Relaxed structures from a DFT study of these cases:
- MoO2Br2 adsorbed on a full inhibitor layer of acetylacetone (enol) (bound by Hacac + OH* → C5H7O2* + H2O; 3.6 per nm²) on amorphous Al2O3 with 7.2 OH per nm²
- the reaction [C5H7O2]* + MoO2Br2 → Br* + [C5H7O2]MoO2Br* at a full inhibitor layer of acetylacetone (enol) (bound by Hacac + OH* → C5H7O2* + H2O; 3.6 per nm²) on amorphous Al2O3 with 7.2 OH per nm²
- the reaction MoO2Br2 → MoO2Br* + Br* at a full inhibitor layer of acetylacetone (enol) (bound by Hacac + OH* → C5H7O2* + H2O; 3.6 per nm²) on amorphous Al2O3 with 7.2 OH per nm²
- the reaction O-H* + MoO2Br2 → O-MoO2Br* + HBr at a full inhibitor layer of acetylacetone (enol) (bound by Hacac + OH* → C5H7O2* + H2O; 3.6 per nm²) on amorphous Al2O3 with 7.2 OH per nm²
- MoO2Br2 adsorbed on a full inhibitor layer of acetylacetone (enol) (bound by Hacac + OH* → C5H7O2* + H2O; 3.6 per nm²), less one molecule per cell, on amorphous Al2O3 with 7.2 OH per nm²
- the reaction O-H* + MoO2Br2 → O-MoO2Br* + HBr at a full inhibitor layer of acetylacetone (enol) (bound by Hacac + OH* → C5H7O2* + H2O; 3.6 per nm²), less one molecule per cell, on amorphous Al2O3 with 7.2 OH per nm²
- the reaction MoO2Br2 → MoO2Br* + Br* at a full inhibitor layer of acetylacetone (enol) (bound by Hacac + OH* → C5H7O2* + H2O; 3.6 per nm²), less one molecule per cell, on amorphous Al2O3 with 7.2 OH per nm²

They can include metastable forms and reference structures, such as a clean host or a free molecule. Learned potentials proposed many of the starting structures, and made any amorphous part.

A slab (Al36Br2C20H38MoO67), relaxed in r2SCAN+rVV10 with the first 52 atoms held:
164
Lattice="10.3634 0 0 -0.0736 10.699 0 0 0 32.5" pbc="T T F"
H 0.559 4.656 6
H 9.607 0.713 6.199
H 5.632 10.403 6.731
O 0.467 5.129 6.829
O 9.748 10.666 6.761
H 9.216 6.821 7.071
O 5.081 10.394 7.52
H 5.85 3.325 7.611
H 1.074 0.032 7.696
O 8.667 6.339 7.703
O 9.895 2.857 7.856
O 7.309 9.059 7.923
O 7.394 1.112 8.008
O 5.21 2.731 8.013
O 2.407 3.369 8.13
Al 9.449 4.684 8.081
Al 1.776 5.05 8.104
O 2.843 6.349 8.106
Al 8.641 10.293 8.097
O 1.708 0.529 8.281
Al 1.059 2.227 8.485
Al 5.694 1.061 8.626
O 7.882 4.029 8.639
O 9.609 8.793 8.656
Al 8.473 2.212 8.85
Al 5.698 9.097 8.78
Al 8.071 7.672 8.858
O 3.776 9.044 9.201
Al 3.864 3.176 9.336
O 0.419 4.942 9.326
O 9.387 0.712 9.424
Al 3.141 7.388 9.432
O 4.031 1.361 9.509
O 6.329 7.542 9.528
Al 2.936 10.63 9.5
O 5.972 10.427 9.972
Al 6.879 4.149 10.114
O 0.801 2.328 10.245
O 5.134 4.168 10.174
Al 10.305 8.272 10.16
O 1.593 7.613 10.329
O 9.011 7.104 10.36
O 7.605 2.534 10.503
O 2.728 4.054 10.619
Al 0.226 0.58 10.739
O 4.096 6.629 10.674
Al 0.954 4.024 10.781
O 1.936 10.629 10.955
O 7.274 5.504 11.122
Al 5.875 6.843 11.183
O 9.971 9.604 11.252
Al 4.009 4.947 11.604
Al 5.911 10.12 11.648
Al 8.882 5.948 11.723
O 10.026 4.577 11.922
Al 8.034 1.826 12.086
Al 2.002 7.264 12.057
O 9.726 1.276 12.222
O 6.419 8.44 12.205
O 2.477 5.645 12.538
O 4.413 10.494 12.523
O 6.88 0.588 12.58
O 5.233 5.975 12.608
O 0.276 7.413 12.627
O 4.556 3.53 12.725
Al 2.56 10.413 12.689
Al 10.102 9.119 12.892
O 2.735 8.55 13.027
O 7.729 3.163 13.187
O 2.36 1.382 13.382
O 8.622 5.933 13.593
O 0.837 10.243 13.583
Al 6.057 3.292 13.739
Al 0.334 1.229 13.761
Al 3.543 2.567 13.824
Al 9.569 4.312 13.797
Al 7.116 8.44 13.887
O 0.387 2.986 14.024
O 8.875 8.546 14.005
Al 5.399 0.196 14.055
Al 2.293 5.319 14.262
Al 5.169 6.098 14.306
Al 10.018 7.001 14.389
O 5.112 1.879 14.476
H 1.215 3.266 14.505
O 0.586 5.497 14.543
O 2.749 3.76 14.801
O 3.517 6.56 14.811
O 6.519 7.106 14.848
O 6.709 9.942 14.764
O 6.034 4.651 14.857
Al 2.914 8.302 14.857
O 3.944 9.902 14.962
O 9.363 1.107 15.059
O 1.052 8.086 15.131
O 8.689 4.137 15.443
Al 7.548 5.568 15.366
H 0.62 8.874 15.514
Al 8.032 10.638 15.773
H 3.981 10.112 15.927
O 9.052 6.692 16.068
O 7.392 1.567 16.227
Al 8.967 2.564 16.183
O 9.572 9.721 16.426
O 3.18 8.356 16.689
H 1.546 0.208 16.789
O 0.384 2.648 16.757
H 6.69 1.691 16.869
H 0.983 5.676 16.882
H 2.759 3.562 16.994
O 6.805 5.63 17.121
H 1.1 7.385 17.184
C 9.506 6.51 17.282
H 2.987 5.888 17.36
O 7.225 9.938 17.431
H 4.705 6.109 17.52
C 0.599 6.482 17.515
C 10.009 10.167 17.556
O 4.141 0.088 17.65
H 1.634 9.438 17.727
C 1.102 10.386 17.675
H 2.86 2.02 17.786
C 3.596 7.889 17.799
C 0.936 2.937 17.874
C 2.423 3.022 17.883
C 3.741 6.409 17.939
O 8.466 2.89 18.017
C 7.342 5.882 18.235
C 8.68 6.265 18.359
C 7.812 10.067 18.545
H 1.412 0.271 18.563
H 0.824 6.262 18.556
C 9.173 10.396 18.636
C 3.974 10.168 18.724
H 2.795 3.483 18.798
C 3.873 8.748 18.858
H 3.698 6.091 18.98
C 9.175 3.006 19.066
C 0.203 3.115 19.053
H 9.13 6.24 19.341
H 5.844 4.877 19.386
C 6.519 5.727 19.477
H 5.906 6.624 19.597
H 6.241 9.136 19.629
H 9.602 10.683 19.586
H 4.019 8.314 19.841
C 7.037 9.858 19.805
H 4.609 1.185 19.898
C 4.001 0.286 20.004
H 0.732 3.288 19.981
H 6.643 0.101 20.1
H 2.967 0.614 20.16
H 7.373 3.046 20.216
C 8.446 2.967 20.379
H 7.151 5.625 20.357
H 7.686 9.531 20.618
H 8.655 2.012 20.87
Br 0.932 8.594 20.938
H 4.231 10.418 20.885
H 8.789 3.756 21.048
O 2.292 5.548 21.074
O 10.039 5.628 21.774
Mo 1.143 6.437 21.919
Br 1.77 6.561 24.229

A slab (Al36Br2C20H38MoO67), relaxed in r2SCAN+rVV10 with the first 52 atoms held:
164
Lattice="10.3634 0 0 -0.0736 10.699 0 0 0 32.5" pbc="T T F"
H 0.559 4.656 6
H 9.607 0.713 6.199
H 5.632 10.403 6.731
O 0.467 5.129 6.829
O 9.748 10.666 6.761
H 9.216 6.821 7.071
O 5.081 10.394 7.52
H 5.85 3.325 7.611
H 1.074 0.032 7.696
O 8.667 6.339 7.703
O 9.895 2.857 7.856
O 7.309 9.059 7.923
O 7.394 1.112 8.008
O 5.21 2.731 8.013
O 2.407 3.369 8.13
Al 9.449 4.684 8.081
Al 1.776 5.05 8.104
O 2.843 6.349 8.106
Al 8.641 10.293 8.097
O 1.708 0.529 8.281
Al 1.059 2.227 8.485
Al 5.694 1.061 8.626
O 7.882 4.029 8.639
O 9.609 8.793 8.656
Al 8.473 2.212 8.85
Al 5.698 9.097 8.78
Al 8.071 7.672 8.858
O 3.776 9.044 9.201
Al 3.864 3.176 9.336
O 0.419 4.942 9.326
O 9.387 0.712 9.424
Al 3.141 7.388 9.432
O 4.031 1.361 9.509
O 6.329 7.542 9.528
Al 2.936 10.63 9.5
O 5.972 10.427 9.972
Al 6.879 4.149 10.114
O 0.801 2.328 10.245
O 5.134 4.168 10.174
Al 10.305 8.272 10.16
O 1.593 7.613 10.329
O 9.011 7.104 10.36
O 7.605 2.534 10.503
O 2.728 4.054 10.619
Al 0.226 0.58 10.739
O 4.096 6.629 10.674
Al 0.954 4.024 10.781
O 1.936 10.629 10.955
O 7.274 5.504 11.122
Al 5.875 6.843 11.183
O 9.971 9.604 11.252
Al 4.009 4.947 11.604
Al 5.906 10.122 11.65
Al 8.881 5.947 11.721
O 10.026 4.576 11.92
Al 8.032 1.827 12.088
Al 2.004 7.267 12.059
O 9.723 1.274 12.224
O 6.416 8.443 12.204
O 2.477 5.645 12.532
O 4.408 10.489 12.536
O 6.872 0.594 12.581
O 5.234 5.972 12.606
O 0.28 7.417 12.628
O 4.557 3.529 12.728
Al 2.553 10.411 12.69
Al 10.099 9.12 12.891
O 2.736 8.55 13.038
O 7.728 3.163 13.19
O 2.357 1.38 13.38
O 8.622 5.934 13.586
O 0.836 10.241 13.583
Al 6.057 3.288 13.748
Al 0.328 1.224 13.766
Al 3.539 2.567 13.821
Al 9.572 4.316 13.794
Al 7.116 8.445 13.886
O 0.38 2.983 14.029
O 8.873 8.544 14
Al 5.391 0.196 14.062
Al 2.293 5.317 14.255
Al 5.172 6.097 14.304
Al 10.016 7.003 14.385
O 5.101 1.877 14.483
H 1.212 3.262 14.505
O 0.587 5.5 14.531
O 2.743 3.758 14.799
O 3.517 6.555 14.803
O 6.52 7.108 14.841
O 6.701 9.946 14.764
O 6.037 4.652 14.864
Al 2.914 8.293 14.87
O 3.942 9.894 14.992
O 9.359 1.094 15.061
O 1.051 8.091 15.14
O 8.703 4.148 15.442
Al 7.552 5.572 15.366
H 0.622 8.876 15.528
Al 7.998 10.666 15.787
H 3.99 10.07 15.957
O 9.055 6.691 16.055
O 7.381 1.627 16.185
Al 8.986 2.57 16.17
O 9.491 9.709 16.47
O 0.41 2.595 16.737
O 3.198 8.318 16.708
H 6.69 1.77 16.835
H 1.523 0.015 16.877
H 0.927 5.543 16.874
H 2.823 3.409 16.957
O 6.805 5.676 17.12
H 1.141 7.257 17.084
H 2.979 5.792 17.222
C 9.518 6.495 17.264
O 7.134 10.071 17.43
H 4.686 6.01 17.473
C 0.606 6.4 17.477
C 9.926 10.112 17.616
H 2.853 1.887 17.814
C 0.973 2.889 17.847
C 3.552 7.771 17.804
C 1.024 10.249 17.769
C 2.461 2.911 17.86
C 3.702 6.284 17.861
H 1.492 9.272 17.883
O 3.966 10.673 17.886
O 8.499 2.911 18
C 7.336 5.967 18.228
C 8.686 6.298 18.348
H 0.846 6.218 18.52
H 1.344 0.149 18.642
C 7.701 10.219 18.556
C 9.082 10.395 18.682
H 2.845 3.389 18.761
H 3.611 5.912 18.881
C 3.765 8.555 18.936
C 3.813 9.989 18.907
C 0.247 3.141 19.016
C 9.219 3.085 19.034
H 9.136 6.292 19.33
H 5.828 5.056 19.446
C 6.486 5.924 19.46
H 5.853 6.816 19.464
H 9.516 10.645 19.639
H 6.27 0.399 19.757
H 6.188 9.344 19.754
C 6.843 10.218 19.778
H 0.782 3.348 19.932
H 3.885 8.057 19.893
H 4 1.042 20.155
H 7.452 3.439 20.187
C 3.633 10.695 20.24
C 8.494 3.172 20.347
O 0.713 8.411 20.302
H 7.096 5.929 20.362
H 2.575 10.65 20.52
H 7.434 10.219 20.692
H 8.522 2.188 20.827
O 1.728 5.939 20.764
H 8.97 3.881 21.026
H 4.196 10.21 21.039
Mo 1.093 7.307 21.504
Br 9.429 6.697 22.646
Br 2.662 8.239 23.068

A slab (Al36Br2C20H38MoO67), relaxed in r2SCAN+rVV10 with the first 52 atoms held:
164
Lattice="10.3634 0 0 -0.0736 10.699 0 0 0 32.5" pbc="T T F"
H 0.559 4.656 6
H 9.607 0.713 6.199
H 5.632 10.403 6.731
O 0.467 5.129 6.829
O 9.748 10.666 6.761
H 9.216 6.821 7.071
O 5.081 10.394 7.52
H 5.85 3.325 7.611
H 1.074 0.032 7.696
O 8.667 6.339 7.703
O 9.895 2.857 7.856
O 7.309 9.059 7.923
O 7.394 1.112 8.008
O 5.21 2.731 8.013
O 2.407 3.369 8.13
Al 9.449 4.684 8.081
Al 1.776 5.05 8.104
O 2.843 6.349 8.106
Al 8.641 10.293 8.097
O 1.708 0.529 8.281
Al 1.059 2.227 8.485
Al 5.694 1.061 8.626
O 7.882 4.029 8.639
O 9.609 8.793 8.656
Al 8.473 2.212 8.85
Al 5.698 9.097 8.78
Al 8.071 7.672 8.858
O 3.776 9.044 9.201
Al 3.864 3.176 9.336
O 0.419 4.942 9.326
O 9.387 0.712 9.424
Al 3.141 7.388 9.432
O 4.031 1.361 9.509
O 6.329 7.542 9.528
Al 2.936 10.63 9.5
O 5.972 10.427 9.972
Al 6.879 4.149 10.114
O 0.801 2.328 10.245
O 5.134 4.168 10.174
Al 10.305 8.272 10.16
O 1.593 7.613 10.329
O 9.011 7.104 10.36
O 7.605 2.534 10.503
O 2.728 4.054 10.619
Al 0.226 0.58 10.739
O 4.096 6.629 10.674
Al 0.954 4.024 10.781
O 1.936 10.629 10.955
O 7.274 5.504 11.122
Al 5.875 6.843 11.183
O 9.971 9.604 11.252
Al 4.009 4.947 11.604
Al 8.881 5.947 11.719
Al 5.908 10.124 11.65
O 10.023 4.573 11.918
Al 8.033 1.827 12.087
Al 2.003 7.265 12.057
O 9.724 1.273 12.226
O 6.414 8.443 12.204
O 2.48 5.645 12.533
O 4.407 10.49 12.534
O 6.877 0.593 12.58
O 5.234 5.972 12.608
O 0.279 7.416 12.624
O 4.558 3.531 12.731
Al 2.552 10.411 12.69
Al 10.098 9.119 12.891
O 2.735 8.548 13.036
O 7.73 3.163 13.192
O 2.353 1.381 13.381
O 8.619 5.933 13.581
O 0.837 10.237 13.585
Al 0.331 1.22 13.769
Al 3.535 2.568 13.821
Al 6.058 3.286 13.753
Al 9.563 4.312 13.788
Al 7.114 8.444 13.885
O 0.37 2.979 14.035
O 8.87 8.542 13.995
Al 5.379 0.192 14.066
Al 2.292 5.317 14.255
Al 5.17 6.095 14.306
Al 10.013 6.998 14.378
O 5.096 1.875 14.483
H 1.202 3.263 14.508
O 0.585 5.496 14.519
O 2.74 3.758 14.8
O 3.515 6.556 14.81
O 6.519 7.107 14.842
O 6.692 9.942 14.766
O 6.036 4.651 14.87
Al 2.907 8.295 14.867
O 3.928 9.9 14.987
O 9.368 1.083 15.078
O 1.044 8.083 15.139
O 8.701 4.151 15.442
Al 7.552 5.575 15.37
H 0.611 8.865 15.53
Al 7.984 10.672 15.786
H 3.961 10.099 15.95
O 9.065 6.686 16.048
O 7.369 1.645 16.146
Al 8.984 2.571 16.166
O 9.453 9.682 16.482
O 0.406 2.608 16.742
O 3.173 8.33 16.707
H 6.66 1.797 16.775
H 0.937 5.49 16.806
H 1.483 0.025 16.87
H 2.804 3.458 16.982
O 6.815 5.698 17.128
H 1.182 7.192 17.087
C 9.541 6.462 17.249
H 3.01 5.833 17.3
C 0.632 6.327 17.443
O 7.109 10.132 17.443
H 4.722 6.062 17.519
C 9.899 10.104 17.617
O 4.005 0.045 17.78
H 2.852 1.915 17.791
C 3.586 7.832 17.805
H 1.474 9.256 17.824
C 1 10.233 17.755
C 0.961 2.892 17.857
C 2.448 2.932 17.871
C 3.742 6.348 17.91
O 8.487 2.895 17.994
C 7.36 5.98 18.232
C 8.721 6.278 18.341
H 0.865 6.101 18.479
H 1.333 0.113 18.638
C 7.679 10.32 18.561
C 9.068 10.434 18.68
H 2.832 3.386 18.785
C 3.833 10.088 18.827
H 3.673 6.012 18.945
C 3.836 8.656 18.899
C 0.228 3.123 19.027
C 9.199 3.071 19.035
H 9.18 6.259 19.318
H 5.834 5.113 19.456
C 6.525 5.955 19.473
H 5.93 6.873 19.497
H 9.584 0.053 19.614
H 6.236 0.613 19.642
C 6.819 10.45 19.771
H 4.02 8.192 19.86
H 6.185 9.566 19.855
H 0.755 3.32 19.95
C 3.719 0.131 20.14
H 4.094 1.15 20.061
H 7.439 3.493 20.173
C 8.462 3.164 20.338
H 2.647 0.184 20.357
H 7.142 5.935 20.367
Br 1.206 7.919 20.714
H 7.403 10.566 20.682
H 8.423 2.165 20.784
H 8.964 3.821 21.049
H 4.116 10.316 20.979
O 8.308 8.073 21.484
Mo 9.776 8.512 22.177
Br 9.888 0.174 22.657
O 9.929 7.659 23.614

A slab (Al36C20H38O65), relaxed in r2SCAN+rVV10 with the first 52 atoms held:
159
Lattice="10.3634 0 0 -0.0736 10.699 0 0 0 30" pbc="T T F"
H 0.559 4.656 6
H 9.607 0.713 6.199
H 5.632 10.403 6.731
O 0.467 5.129 6.829
O 9.748 10.666 6.761
H 9.216 6.821 7.071
O 5.081 10.394 7.52
H 5.85 3.325 7.611
H 1.074 0.032 7.696
O 8.667 6.339 7.703
O 9.895 2.857 7.856
O 7.309 9.059 7.923
O 7.394 1.112 8.008
O 5.21 2.731 8.013
O 2.407 3.369 8.13
Al 9.449 4.684 8.081
Al 1.776 5.05 8.104
O 2.843 6.349 8.106
Al 8.641 10.293 8.097
O 1.708 0.529 8.281
Al 1.059 2.227 8.485
Al 5.694 1.061 8.626
O 7.882 4.029 8.639
O 9.609 8.793 8.656
Al 8.473 2.212 8.85
Al 5.698 9.097 8.78
Al 8.071 7.672 8.858
O 3.776 9.044 9.201
Al 3.864 3.176 9.336
O 0.419 4.942 9.326
O 9.387 0.712 9.424
Al 3.141 7.388 9.432
O 4.031 1.361 9.509
O 6.329 7.542 9.528
Al 2.936 10.63 9.5
O 5.972 10.427 9.972
Al 6.879 4.149 10.114
O 0.801 2.328 10.245
O 5.134 4.168 10.174
Al 10.305 8.272 10.16
O 1.593 7.613 10.329
O 9.011 7.104 10.36
O 7.605 2.534 10.503
O 2.728 4.054 10.619
Al 0.226 0.58 10.739
O 4.096 6.629 10.674
Al 0.954 4.024 10.781
O 1.936 10.629 10.955
O 7.274 5.504 11.122
Al 5.875 6.843 11.183
O 9.971 9.604 11.252
Al 4.009 4.947 11.604
Al 5.907 10.12 11.648
Al 8.882 5.947 11.723
O 10.028 4.579 11.924
Al 8.033 1.827 12.087
Al 2.004 7.267 12.06
O 9.724 1.275 12.22
O 6.42 8.442 12.203
O 2.475 5.644 12.535
O 4.409 10.489 12.533
O 6.871 0.595 12.579
O 5.234 5.972 12.605
O 0.28 7.417 12.632
O 4.557 3.528 12.725
Al 2.554 10.411 12.689
Al 10.1 9.12 12.892
O 2.737 8.55 13.038
O 7.727 3.162 13.189
O 2.359 1.38 13.38
O 8.626 5.935 13.591
O 0.837 10.242 13.582
Al 6.057 3.289 13.742
Al 0.329 1.226 13.761
Al 3.541 2.566 13.819
Al 9.578 4.32 13.799
Al 7.118 8.444 13.887
O 0.384 2.985 14.027
O 8.876 8.547 14.008
Al 5.4 0.2 14.054
Al 2.293 5.317 14.26
Al 5.172 6.097 14.303
Al 10.019 7.005 14.394
O 5.106 1.878 14.482
H 1.219 3.261 14.501
O 0.589 5.503 14.55
O 2.745 3.756 14.797
O 3.519 6.554 14.803
O 6.52 7.107 14.84
O 6.708 9.948 14.757
O 6.037 4.65 14.858
Al 2.921 8.293 14.871
O 9.351 1.097 15.044
O 3.954 9.896 14.988
O 1.054 8.095 15.141
O 8.703 4.144 15.442
Al 7.551 5.568 15.366
H 0.629 8.886 15.523
Al 8.012 10.655 15.781
H 4.012 10.056 15.953
O 9.043 6.696 16.067
O 7.395 1.605 16.216
Al 8.987 2.565 16.168
O 9.533 9.737 16.469
O 0.413 2.564 16.731
O 3.209 8.33 16.702
H 6.714 1.74 16.878
H 2.838 3.365 16.944
H 1.519 10.604 16.938
H 1.103 7.291 17.048
H 0.898 5.563 17.08
O 6.784 5.659 17.112
H 2.926 5.787 17.171
C 9.476 6.545 17.293
O 7.152 10.013 17.404
H 4.63 5.975 17.453
C 0.562 6.495 17.547
C 9.94 10.102 17.637
H 2.854 1.833 17.79
C 0.985 2.859 17.836
C 2.473 2.86 17.843
C 3.644 6.262 17.828
C 3.519 7.753 17.799
C 1.035 10.226 17.839
O 8.512 2.927 17.997
O 3.968 10.654 17.988
H 1.479 9.257 18.068
C 7.29 5.976 18.224
C 8.629 6.347 18.363
C 7.697 10.148 18.542
H 0.781 6.461 18.612
H 1.324 0.197 18.67
H 2.871 3.322 18.746
C 9.073 10.346 18.694
H 3.535 5.875 18.841
C 0.266 3.13 19.005
C 9.237 3.087 19.031
C 3.714 8.499 18.954
C 3.793 9.929 18.977
H 5.785 5.037 19.421
C 6.42 5.922 19.441
H 9.059 6.382 19.354
H 5.763 6.797 19.427
H 6.157 9.242 19.677
C 6.821 10.105 19.749
H 9.487 10.576 19.665
H 6.256 0.292 19.755
H 0.807 3.322 19.922
H 3.77 7.971 19.9
H 7.518 3.58 20.201
H 4.034 0.917 20.309
C 8.511 3.16 20.343
C 3.623 10.58 20.341
H 7.011 5.95 20.355
H 2.561 10.569 20.604
H 8.386 2.14 20.721
H 7.399 10.065 20.671
H 9.064 3.729 21.09
H 4.152 10.035 21.126

A slab (Al36C20H38O65), relaxed in r2SCAN+rVV10 with the first 52 atoms held:
159
Lattice="10.3634 0 0 -0.0736 10.699 0 0 0 30" pbc="T T F"
H 0.559 4.656 6
H 9.607 0.713 6.199
H 5.632 10.403 6.731
O 0.467 5.129 6.829
O 9.748 10.666 6.761
H 9.216 6.821 7.071
O 5.081 10.394 7.52
H 5.85 3.325 7.611
H 1.074 0.032 7.696
O 8.667 6.339 7.703
O 9.895 2.857 7.856
O 7.309 9.059 7.923
O 7.394 1.112 8.008
O 5.21 2.731 8.013
O 2.407 3.369 8.13
Al 9.449 4.684 8.081
Al 1.776 5.05 8.104
O 2.843 6.349 8.106
Al 8.641 10.293 8.097
O 1.708 0.529 8.281
Al 1.059 2.227 8.485
Al 5.694 1.061 8.626
O 7.882 4.029 8.639
O 9.609 8.793 8.656
Al 8.473 2.212 8.85
Al 5.698 9.097 8.78
Al 8.071 7.672 8.858
O 3.776 9.044 9.201
Al 3.864 3.176 9.336
O 0.419 4.942 9.326
O 9.387 0.712 9.424
Al 3.141 7.388 9.432
O 4.031 1.361 9.509
O 6.329 7.542 9.528
Al 2.936 10.63 9.5
O 5.972 10.427 9.972
Al 6.879 4.149 10.114
O 0.801 2.328 10.245
O 5.134 4.168 10.174
Al 10.305 8.272 10.16
O 1.593 7.613 10.329
O 9.011 7.104 10.36
O 7.605 2.534 10.503
O 2.728 4.054 10.619
Al 0.226 0.58 10.739
O 4.096 6.629 10.674
Al 0.954 4.024 10.781
O 1.936 10.629 10.955
O 7.274 5.504 11.122
Al 5.875 6.843 11.183
O 9.971 9.604 11.252
Al 4.009 4.947 11.604
Al 5.906 10.121 11.649
Al 8.881 5.948 11.723
O 10.028 4.578 11.923
Al 8.032 1.827 12.088
Al 2.003 7.266 12.06
O 9.723 1.275 12.221
O 6.417 8.442 12.204
O 2.475 5.644 12.534
O 4.407 10.489 12.533
O 6.872 0.594 12.579
O 5.234 5.971 12.605
O 0.279 7.416 12.629
O 4.556 3.529 12.725
Al 2.553 10.411 12.69
Al 10.098 9.119 12.891
O 2.736 8.55 13.037
O 7.726 3.163 13.189
O 2.357 1.38 13.378
O 8.624 5.934 13.59
O 0.835 10.241 13.583
Al 6.056 3.288 13.743
Al 0.327 1.224 13.764
Al 3.539 2.567 13.819
Al 9.577 4.32 13.798
Al 7.116 8.444 13.887
O 0.381 2.983 14.03
O 8.873 8.544 14.003
Al 5.391 0.197 14.057
Al 2.292 5.317 14.259
Al 5.171 6.096 14.303
Al 10.016 7.004 14.389
O 5.103 1.878 14.48
H 1.216 3.26 14.504
O 0.588 5.503 14.544
O 2.744 3.757 14.798
O 3.518 6.554 14.8
O 6.519 7.107 14.841
O 6.701 9.948 14.759
O 6.037 4.65 14.858
Al 2.919 8.293 14.87
O 3.943 9.9 14.988
O 9.352 1.092 15.053
O 1.05 8.093 15.138
O 8.705 4.145 15.441
Al 7.549 5.567 15.366
H 0.625 8.883 15.519
Al 7.996 10.664 15.786
H 3.994 10.068 15.953
O 9.045 6.694 16.063
O 7.387 1.624 16.198
Al 8.99 2.566 16.166
O 9.49 9.714 16.474
O 0.418 2.57 16.728
O 3.205 8.324 16.698
H 6.698 1.766 16.851
H 2.841 3.369 16.942
H 1.474 10.602 16.906
H 1.113 7.278 17.045
H 0.891 5.551 17.052
O 6.792 5.656 17.115
H 2.934 5.792 17.198
C 9.481 6.547 17.288
O 7.123 10.058 17.419
H 4.64 5.985 17.467
C 0.567 6.48 17.534
C 9.911 10.093 17.634
H 2.861 1.834 17.779
C 0.991 2.856 17.835
C 2.479 2.861 17.839
C 3.656 6.273 17.846
C 3.526 7.764 17.801
C 1.009 10.213 17.813
O 3.951 10.664 17.931
O 8.518 2.921 17.999
H 1.457 9.241 18.019
C 7.299 5.979 18.226
C 8.634 6.361 18.361
H 1.315 0.174 18.646
H 0.791 6.43 18.597
C 7.677 10.189 18.553
H 2.877 3.32 18.744
C 9.058 10.357 18.696
H 3.554 5.895 18.863
C 3.719 8.529 18.944
C 3.781 9.96 18.937
C 0.273 3.117 19.007
C 9.243 3.083 19.031
H 5.797 5.03 19.417
C 6.435 5.912 19.446
H 9.066 6.4 19.351
H 5.781 6.79 19.448
H 6.223 0.35 19.735
H 6.157 9.298 19.729
H 9.482 10.595 19.662
C 6.805 10.176 19.764
H 0.815 3.304 19.924
H 3.778 8.02 19.899
H 3.985 0.984 20.224
H 7.48 3.44 20.187
C 8.523 3.179 20.346
C 3.59 10.644 20.282
H 7.031 5.925 20.357
H 2.527 10.626 20.54
H 7.384 10.181 20.686
H 8.559 2.201 20.837
H 8.997 3.899 21.015
H 4.123 10.131 21.085
